Relaxed structures: amorphous Sn57In20Si14Zn9 oxide

A learned potential made each cell by melting and quenching, and DFT then relaxed it at 0 K.

A cell of the glass, with its volume free (In8O65Si5Sn20Zn3), relaxed in r2SCAN+rVV10:
101
Lattice="10.865 0 0 0 10.865 0 0 0 10.865" pbc="T T T"
Si 9.879 7.654 0.044
Sn 5.466 3.968 0.137
O 3.955 5.668 0.218
O 0.431 6.999 0.396
O 9.327 4.405 0.569
O 1.511 1.54 0.901
In 10.692 2.782 0.882
O 6.109 0.806 1.183
Si 7.733 0.642 1.445
O 3.818 3.033 1.354
O 9.199 8.113 1.416
O 5.341 7.845 1.486
O 10.461 0.021 1.668
O 8.592 1.983 1.704
O 6.344 3.725 1.91
O 1.767 5.535 1.99
Sn 1.575 0.001 2.332
Sn 8.354 3.878 2.312
In 4.574 1.516 2.623
O 7.932 10.393 2.612
O 3.51 10.647 2.651
O 10.386 3.602 2.823
In 3.158 4.414 2.926
Zn 1.273 7.178 2.914
Si 4.697 7.412 2.879
O 0.87 9.08 2.924
Sn 9.695 9.345 2.94
O 8.053 5.662 3.044
O 4.718 5.807 3.136
O 3.181 7.835 3.438
O 1.53 1.445 3.737
O 6.021 0.978 3.906
Zn 6.077 4.683 3.851
O 5.517 8.246 4.031
O 4.392 3.222 4.171
O 7.496 3.213 4.205
O 10.655 7.249 4.236
O 8.324 8.393 4.226
Sn 0.376 2.828 4.472
In 6.84 9.793 4.485
Sn 8.828 6.525 4.632
O 1.903 4.118 4.682
O 10.164 10.277 4.803
Si 6.912 1.834 4.908
Sn 3.868 8.937 5.115
O 9.513 2.348 5.241
O 7.019 5.57 5.433
O 7.765 0.547 5.496
O 2.202 9.877 5.577
In 0.392 8.72 5.771
O 5.236 10.172 5.85
O 9.664 5.089 5.864
Sn 3.337 3.401 5.97
O 6.4 2.551 6.299
Sn 9.604 0.62 6.375
Sn 8.14 3.839 6.382
O 1.521 6.966 6.411
O 4.259 7.459 6.381
O 0.806 2.07 6.542
O 4.424 4.948 6.544
O 3.621 1.563 6.635
Sn 6 6.385 6.994
Sn 2.036 0.399 7.115
Zn 5.375 0.761 7.112
O 9.761 7.846 7.105
O 7.087 8.018 7.052
O 0.218 10.454 7.343
O 2.049 4.246 7.466
In 10.835 6.143 7.523
Sn 3.057 6.214 7.495
O 8.883 2.333 7.604
O 7.453 5.047 7.902
O 8.583 10.592 8.027
O 2.889 9.923 8.31
Sn 0.585 3.047 8.409
Sn 8.369 8.595 8.455
O 10.132 4.53 8.617
O 4.815 6.432 8.645
O 6.155 0.711 8.823
O 1.818 1.547 8.902
O 1.769 6.483 9.01
Sn 8.001 1.41 9.171
O 4.369 3.19 9.571
Sn 8.329 4.862 9.748
O 10.133 1.831 9.815
O 9.003 6.774 9.775
O 9.915 8.936 9.839
O 6.774 8.559 9.856
Si 2.974 9.9 9.922
O 7.284 3.114 10.013
O 4.107 8.795 10.272
O 1.393 3.799 10.378
In 5.766 10.322 10.438
In 10.678 10.743 10.42
O 3.794 0.384 10.466
Sn 2.919 2.219 10.486
Sn 5.323 7.17 10.472
O 6.615 5.6 10.641
O 8.179 0.135 10.791
O 1.627 9.808 10.795
Sn 1.92 5.741 10.852

A cell of the glass, with its volume free (In6O62Si5Sn20Zn3), relaxed in r2SCAN+rVV10:
96
Lattice="10.8209 0 0 0 10.8209 0 0 0 10.8209" pbc="T T T"
In 2.01 4.737 0.043
Si 2.926 1.435 0.092
In 6.559 8.592 0.161
Sn 10.578 1.885 0.294
O 4.256 7.838 0.286
O 4.338 1.193 0.787
In 5.952 4.671 0.897
O 1.685 1.539 1.097
O 8.698 7.639 1.094
O 8.252 4.557 1.26
O 2.016 6.774 1.387
Si 3.33 7.739 1.645
O 6.792 0.916 1.745
Si 5.347 1.658 1.942
O 0.004 9.186 1.879
O 2.231 4.142 2.016
O 2.952 9.28 2.014
O 5.347 3.209 2.176
O 6.354 8.878 2.212
O 10.275 1.745 2.272
Zn 1.394 2.528 2.833
O 6.419 5.61 2.791
O 10.238 6.169 2.805
O 4.098 7.077 2.913
Sn 1.387 5.616 3.009
Sn 9.499 8.093 2.957
O 8.655 10.046 3.062
Sn 10.552 0.002 3.199
Sn 8.381 5.241 3.169
O 4.83 0.779 3.292
Sn 6.773 10.555 3.443
Sn 5.966 7.391 3.587
O 1.78 0.565 3.742
Sn 3.495 10.15 3.655
O 0.649 3.996 3.975
O 8.067 7.197 3.994
O 1.586 6.878 4.43
O 5.318 9.287 4.423
O 10.575 9.007 4.49
O 8.729 4.251 4.787
O 10.256 1.034 4.923
O 7.035 1.142 4.981
O 3.432 4.335 5.006
O 2.599 9.272 5.196
O 5.873 6.786 5.532
Si 2.198 7.728 5.625
O 3.73 1.751 5.706
Sn 10.485 3.857 5.658
In 1.411 0.517 5.879
Si 2.941 3.148 6.031
O 8.163 9.784 6.039
O 1.385 2.648 6.07
Sn 4.703 5.319 6.238
Sn 8.721 0.876 6.274
O 3.44 6.993 6.338
Zn 5.115 8.474 6.418
Sn 9.826 8.784 6.358
Sn 5.617 1.504 6.488
O 5.916 3.573 6.723
O 1.01 7.944 6.731
O 9.447 2.69 6.901
O 5.229 10.372 6.86
O 10.496 10.583 7.209
O 0.231 4.941 7.315
O 3.26 3.897 7.45
O 9.405 7.371 7.601
O 2.398 10.643 7.551
O 7.357 1.4 7.739
Zn 7.309 3.566 8.179
O 5.091 5.561 8.2
Sn 0.38 6.792 8.323
O 4.707 1.625 8.36
O 4.405 8.433 8.374
Sn 4.24 10.455 8.622
In 10.245 3.473 8.721
O 8.601 4.77 8.897
Sn 0.93 10.681 8.913
Sn 4.5 3.558 9.002
O 0.649 1.836 9.137
O 2.106 6.156 9.21
O 0.63 8.709 9.298
Sn 4.04 6.791 9.388
In 7.411 0.72 9.875
O 6.239 3.358 9.937
O 2.753 0.066 10.021
O 5.755 10.307 9.975
O 8.859 2.117 10.109
O 2.964 2.857 10.119
O 8.263 9.544 10.113
O 10.31 6.696 10.182
O 6.66 6.499 10.544
O 4.133 5.093 10.565
Sn 8.577 5.835 10.582
O 10.628 10.737 10.61
O 0.087 3.921 10.727
Sn 10.029 8.807 10.781

A cell of the glass, with its volume free (In8O65Si5Sn20Zn3), relaxed in r2SCAN+rVV10:
101
Lattice="10.9311 0 0 0 10.9311 0 0 0 10.9311" pbc="T T T"
In 9.442 2.804 0.103
In 7.46 9.333 0.246
O 1.784 3.283 0.299
O 4.177 1.442 0.728
Sn 3.115 4.967 0.693
O 6.73 2.795 0.808
O 7.434 5.448 0.769
Si 2.505 9.606 0.906
O 1.439 10.88 0.99
O 1.548 8.288 1.134
O 9.561 1.29 1.484
Sn 10.397 10.386 1.457
O 9.685 4.468 1.613
O 3.681 6.844 1.627
In 2.294 1.771 1.739
O 6.359 8.533 1.865
O 3.687 9.759 1.988
O 8.463 9.912 2.004
O 3.994 3.988 2.059
Si 8.454 5.516 2.065
O 1.472 5.67 2.07
Sn 5.313 2.474 2.181
O 8.907 7.087 2.185
Si 2.117 7.153 2.189
Sn 4.675 8.188 2.892
O 6.063 0.759 2.961
O 0.841 2.344 3.063
In 0.121 4.228 3.149
In 8.152 0.844 3.179
O 10.863 9.61 3.179
O 3.67 1.839 3.298
Sn 7.849 8.373 3.338
O 7.983 5.081 3.517
O 2.504 7.869 3.592
O 6.161 7.073 3.902
O 5.821 3.314 3.969
O 8.858 2.481 4.118
Sn 4.402 0.232 4.241
O 2.338 10.93 4.302
O 4.996 9.345 4.472
O 7.905 10.159 4.485
Zn 1.771 1.8 4.691
Sn 1.102 9.442 4.813
Sn 7.618 3.746 4.976
O 0.01 4.958 5.03
O 2.366 3.65 5.137
O 4.126 6.053 5.063
O 8.71 7.86 5.079
Sn 4.355 3.9 5.273
O 0.524 7.562 5.281
Si 5.715 6.462 5.379
Zn 2.507 7.091 5.616
O 4.601 1.624 5.773
O 6.103 4.909 5.79
O 10.628 10.531 5.874
Sn 9.923 6.556 6.023
O 2.559 8.965 6.175
Sn 8.709 9.66 6.249
O 8.55 5.065 6.266
O 6.223 7.386 6.536
O 1.773 1.594 6.744
Sn 1.039 4.188 6.657
O 7.542 2.658 6.801
O 10.414 2.808 7.049
O 2.263 5.783 7.018
O 6.872 10.054 7.11
O 4.104 3.766 7.348
Sn 3.661 1.719 7.527
O 9.389 8.182 7.49
Sn 0.014 0.885 7.554
O 10.612 5.466 7.621
O 9.127 0.089 7.884
Sn 8.839 3.865 7.891
In 7.194 0.934 8.085
O 4.096 10.687 8.107
In 5.926 8.532 8.164
In 2.61 9.06 8.231
Sn 3.525 5.516 8.511
O 4.148 7.464 8.498
O 1.688 3.839 8.616
O 0.822 10.329 8.591
O 7.135 4.939 8.825
O 1.126 7.767 8.806
O 5.391 1.906 8.917
Sn 10.441 8.828 9.087
O 2.753 1.622 9.385
O 8.033 2.436 9.417
Zn 0.459 5.979 9.389
O 0.086 1.945 9.671
Si 1.535 2.668 9.72
O 7.184 7.838 9.736
O 9.591 4.509 9.753
Sn 6.253 3.48 9.941
O 6.275 10.447 9.906
Sn 8.235 6.161 10.037
Sn 4.449 0.33 10.058
O 4.554 4.59 10.082
O 2.296 5.892 10.122
O 9.926 7.131 10.162
O 3.213 9.66 10.378
O 9.602 9.831 10.612

A cell of the glass, with its volume free (In6O63Si5Sn20Zn4), relaxed in r2SCAN+rVV10:
98
Lattice="10.7863 0 0 0 10.7863 0 0 0 10.7863" pbc="T T T"
O 6.979 10.165 0.04
O 2.102 9.414 0.239
O 4.154 1.493 0.34
Sn 8.851 10.727 0.357
O 1.382 1.864 0.665
O 7.427 1.737 0.798
O 7.13 4.349 0.936
Sn 3.081 3.102 0.987
O 9.576 3.383 0.96
O 4.418 4.706 0.956
In 10.54 5.392 1.017
Sn 5.746 0.619 1.123
O 8.784 6.497 1.118
O 6.225 6.957 1.22
O 4.716 9.652 1.165
O 1.756 4.601 1.284
O 0.435 7.696 1.308
Si 8.039 3.129 1.456
O 9.677 0.774 1.965
Zn 3.019 9.033 2.032
O 8.697 9.192 2.004
Sn 0.836 1.257 2.504
O 3.256 7.06 2.556
Sn 7.712 7.516 2.629
O 1.249 10.117 2.684
O 2.726 2.071 2.846
In 5.054 5.98 2.796
O 6.229 0.537 3.014
Sn 2.125 5.512 3.026
Sn 10.5 8.862 2.96
O 7.881 2.945 3.073
O 0.084 5.405 3.061
O 3.8 4.387 3.534
O 6.06 8.12 3.549
In 8.284 0.939 3.841
O 3.626 9.689 3.823
O 10.612 2.259 3.854
O 9.193 7.492 3.976
O 6.929 5.681 4.067
O 0.946 7.8 4.185
Sn 5.49 9.927 4.367
O 9.903 10.284 4.423
In 3.587 2.539 4.726
Zn 7.926 3.99 4.723
Sn 10.574 6.271 4.858
O 1.694 5.331 4.987
Zn 2.46 8.804 4.963
O 7.322 10.234 5.082
O 4.725 6.326 5.295
O 4.904 1.021 5.452
O 8.434 2.263 5.638
O 9.719 4.614 5.624
Si 6.332 6.229 5.576
Sn 10.612 2.709 5.748
O 1.786 2.294 5.969
Si 10.409 10.243 5.952
O 1.155 9.782 6.076
Sn 3.128 5.562 6.343
O 7.09 7.374 6.33
O 3.938 3.709 6.537
O 6.688 4.842 6.48
O 4.838 9.289 6.462
O 2.472 7.554 6.609
Zn 7.733 9.083 6.623
O 10.197 0.872 6.69
O 10.572 6.748 6.887
O 9.696 9.198 7.002
Sn 5.281 0.298 7.33
O 1.592 4.669 7.546
Sn 0.783 8.393 7.625
O 7.221 0.024 7.71
Sn 8.494 1.582 7.68
Sn 2.587 2.827 7.833
O 10.053 3.109 7.754
Si 6.996 4.429 8.032
Sn 10.393 5.093 7.992
O 4.139 6.194 7.967
Sn 3.925 8.243 8.011
O 7.024 2.831 8.121
O 3.932 1.334 8.28
O 2.346 9.447 8.378
O 8.37 5.182 8.638
O 1.408 1.609 8.885
O 4.903 9.717 9.055
O 6.021 4.939 9.259
O 0.675 7.552 9.447
O 7.055 7.579 9.542
O 9.196 1.213 9.563
O 3.104 3.733 9.668
In 2.771 0.22 9.795
O 0.054 4.716 9.862
Sn 4.14 5.415 9.874
In 10.723 2.583 10.041
O 4.062 7.412 10.113
O 10.337 9.668 10.408
Sn 7.44 5.907 10.531
Sn 5.705 8.556 10.608
Si 0.712 8.589 10.739

A cell of the glass, with its volume free (In8O67Si5Sn21Zn3), relaxed in r2SCAN+rVV10:
104
Lattice="11.0236 0 0 0 11.0236 0 0 0 11.0236" pbc="T T T"
O 3.013 6.361 0.196
O 5.221 2.322 0.325
O 9.748 1.35 0.656
O 7.754 7.862 0.806
O 4.013 10.685 0.763
O 2.072 2.1 0.925
O 7.686 3.002 0.908
O 7.253 0.314 1.007
O 9.534 5.709 1.028
Sn 9.752 8.646 0.975
Si 8.257 1.527 1.375
Sn 3.763 3.08 1.403
Sn 0.646 0.738 1.556
Zn 7.994 4.703 1.667
O 2.656 8.588 1.921
O 5.211 7.854 1.958
O 10.52 10.216 2.019
Sn 3.408 6.684 2.112
Si 6.823 7.625 2.188
O 4.133 4.771 2.32
Sn 4.022 10.001 2.587
O 10.128 7.861 2.726
O 7.092 6.092 2.753
O 2.183 0.125 2.967
O 8.42 1.496 3.02
O 0.354 2.144 2.996
In 10.464 5.891 3.026
O 1.537 5.986 2.98
O 7.428 8.795 3.096
O 3.904 2.169 3.237
O 9.17 4.251 3.254
O 5.745 0.097 3.353
O 6.256 3.706 3.8
Zn 10.547 9.365 3.86
Sn 9.713 2.529 4.133
O 3.543 6.542 4.148
Sn 1.928 1.731 4.303
Sn 5.677 1.88 4.299
O 4.095 9.338 4.392
Sn 7.235 10.18 4.431
In 4.294 4.597 4.64
Si 1.865 6.419 4.627
Sn 7.575 5.059 4.658
O 8.956 6.478 4.818
O 1.335 7.969 4.777
O 2.357 3.593 4.911
O 9.152 10.384 4.859
O 0.633 10.507 5.024
O 0.356 5.621 5.103
Sn 2.368 9.621 5.25
O 7.069 0.965 5.472
O 0.078 2.082 5.573
O 8.593 3.425 5.564
O 2.852 0.628 5.729
O 5.921 5.486 5.774
O 4.772 2.668 5.918
O 6.802 8.856 5.865
O 2.509 5.905 6.175
In 10.291 0.169 6.442
Sn 10.045 6.414 6.525
In 1.429 4.126 6.741
O 9.339 8.292 6.989
O 2.933 9.088 7.017
Si 7.791 8.821 7.123
O 8.184 5.518 7.162
O 5.285 0.078 7.309
Sn 3.842 1.475 7.251
Sn 7.092 1.025 7.55
Sn 8.863 3.593 7.583
O 10.616 4.67 7.556
O 0.581 7.402 7.608
O 9.166 1.546 7.717
O 6.883 3.055 7.745
Sn 6.259 6.002 7.742
O 4.645 7.169 7.676
O 8.044 10.293 7.723
Sn 2.619 7.199 7.781
O 2.459 2.738 7.87
In 4.701 9.233 8.236
O 10.964 10.369 8.243
O 7.057 7.893 8.261
O 2.315 5.482 8.744
Sn 10.506 8.525 8.901
O 3.714 0.928 9.269
O 9.478 6.839 9.281
O 0.249 2.306 9.379
O 3.041 8.444 9.374
O 6.032 5.205 9.51
O 6.944 1.246 9.559
O 8.836 3.869 9.592
In 10.051 0.669 9.668
Sn 2.1 2.009 9.865
O 5.793 9.671 9.918
In 6.705 3.344 9.998
Zn 7.359 8.619 10.099
Sn 10.103 5.247 10.229
O 9.169 9.586 10.222
Si 2.367 5.195 10.329
O 3.198 3.781 10.499
O 1.138 0.019 10.744
Sn 5.619 0.4 10.824
O 0.866 4.818 10.821
O 0.339 8.206 10.77
In 2.233 9.22 11.01

A cell of the glass, with its volume free (In6O62Si5Sn20Zn3), relaxed in r2SCAN+rVV10:
96
Lattice="10.6752 0 0 0 10.6752 0 0 0 10.6752" pbc="T T T"
In 9.209 2.563 0.058
O 6.568 2.926 0.199
Sn 5.447 10.117 0.15
O 2.097 7.569 0.723
O 0.094 5.912 0.806
O 9 8.066 0.822
Sn 2.114 9.742 1.105
O 8.839 0.643 1.155
In 7.108 6.978 1.312
O 5.744 8.533 1.323
O 8.382 3.97 1.543
O 2.375 0.978 1.605
O 10.608 2.906 1.56
Si 6.776 3.742 1.592
O 5.655 0.696 1.661
O 5.878 5.097 1.666
Sn 1.921 2.887 1.766
O 2.403 5.11 1.834
Sn 1.231 6.886 2.431
O 3.798 3.067 2.598
O 0.983 8.989 2.59
O 6.447 2.748 2.833
In 7.764 0.857 2.87
O 4.187 6.989 2.916
Sn 4.241 5.051 3.043
O 3.667 9.779 3.057
Sn 9.818 3.876 3.184
O 7.209 7.537 3.337
Sn 5.342 8.498 3.34
Sn 4.759 1.379 3.351
O 10.492 5.901 3.397
O 1.037 3.133 3.764
O 6.155 10.307 3.919
O 8.702 2.365 4.004
O 8.32 4.911 4.082
O 2.055 7.437 4.327
Sn 2.1 9.481 4.29
O 8.792 10.397 4.343
O 0.819 0.302 4.504
O 5.56 4.744 4.495
In 8.862 6.868 4.496
O 2.877 4.953 4.597
O 3.319 1.414 4.777
Sn 7.182 3.507 5.005
O 5.882 1.947 5.141
O 10.492 8.597 5.082
Si 10.205 10.208 5.082
Sn 2.36 3.156 5.304
O 5.277 8.067 5.518
In 7.211 9.958 5.706
Zn 5.582 6.034 5.917
Sn 1.868 6.292 5.945
O 3.046 9.502 6.028
O 10.413 6.214 6.085
O 8.134 8.12 6.171
O 9.327 3.252 6.353
Zn 4.55 1.383 6.521
O 7.12 4.897 6.488
O 1.392 4.429 6.607
Si 4.454 9.006 6.598
O 10.182 10.477 6.719
O 3.687 6.148 6.847
O 7.736 0.927 6.905
O 5.417 10.285 6.896
O 3.399 2.856 7.058
Sn 9.939 7.955 7.083
Sn 9.557 1.586 7.448
O 1.296 7.919 7.406
Sn 10.283 4.558 7.58
O 8.932 6.155 8.092
O 4.099 8.326 8.078
O 2.645 0.598 8.192
O 0.488 2.589 8.183
O 5.85 6.442 8.24
Si 4.267 6.662 8.29
O 6.018 3.399 8.433
Zn 7.097 0.231 8.502
Sn 7.24 4.986 8.495
In 2.054 9.427 8.655
Sn 2.421 2.436 8.812
O 8.876 3.723 9.007
O 0.567 5.769 8.966
O 9.665 8.476 8.989
O 9.116 0.91 9.307
O 5.579 0.965 9.418
O 3.569 6.024 9.558
Si 5.489 2.573 9.698
O 7.193 9.615 9.906
Sn 9.582 6.667 10.043
O 3.964 2.842 10.06
O 7.708 5.905 10.34
O 0.695 9.954 10.344
O 1.664 3.553 10.412
O 3.548 9.689 10.396
Sn 1.898 5.608 10.501
Sn 9.243 9.843 10.495
